Relaxed crystal structures

LiSrP (Pnma), relaxed in r2SCAN+rVV10:
{"group": "Pnma", "cell": {"a": 7.436, "b": 4.393, "c": 7.87}, "sites": [["Sr", "4c", 0.0075, 0.25, 0.2032], ["Li", "4c", 0.1522, 0.25, 0.57], ["P", "4c", 0.2777, 0.25, 0.9053]]}

NaCaAs (Pnma), relaxed in r2SCAN+rVV10:
{"group": "Pnma", "cell": {"a": 7.445, "b": 4.389, "c": 8.857}, "sites": [["Ca", "4c", 0.0411, 0.25, 0.1756], ["Na", "4c", 0.1347, 0.25, 0.5587], ["As", "4c", 0.2384, 0.25, 0.8738]]}

NaSrAs (Pnma), relaxed in r2SCAN+rVV10:
{"group": "Pnma", "cell": {"a": 7.789, "b": 4.584, "c": 9}, "sites": [["Sr", "4c", 0.0354, 0.25, 0.1822], ["Na", "4c", 0.1367, 0.25, 0.5614], ["As", "4c", 0.2501, 0.25, 0.88]]}

NaCaSb (Pnma), relaxed in r2SCAN+rVV10:
{"group": "Pnma", "cell": {"a": 7.877, "b": 4.662, "c": 9.372}, "sites": [["Ca", "4c", 0.043, 0.25, 0.1772], ["Na", "4c", 0.1347, 0.25, 0.5583], ["Sb", "4c", 0.2398, 0.25, 0.8726]]}

NaCaSb (F-43m), relaxed in r2SCAN+rVV10:
{"group": "F-43m", "cell": {"a": 7.329}, "sites": [["Ca", "4a", 0, 0, 0], ["Na", "4b", 0.5, 0.5, 0.5], ["Sb", "4c", 0.25, 0.25, 0.25]]}

NaCaSb (P63/mmc), relaxed in r2SCAN+rVV10:
{"group": "P6_3/mmc", "cell": {"a": 5.397, "c": 6.634}, "sites": [["Na", "2a", 0, 0, 0], ["Ca", "2c", "1/3", "2/3", 0.25], ["Sb", "2d", "1/3", "2/3", 0.75]]}
